Relaxed crystal structures

Sc2Ti2N3 (I4/mmm), relaxed in r2SCAN:
{"group": "I4/mmm", "cell": {"a": 4.417, "c": 8.534}, "sites": [["Sc", "4e", 0, 0, 0.2551], ["Ti", "4c", 0, 0.5, 0], ["N", "2b", 0, 0, 0.5], ["N", "4d", 0, 0.5, 0.25]]}
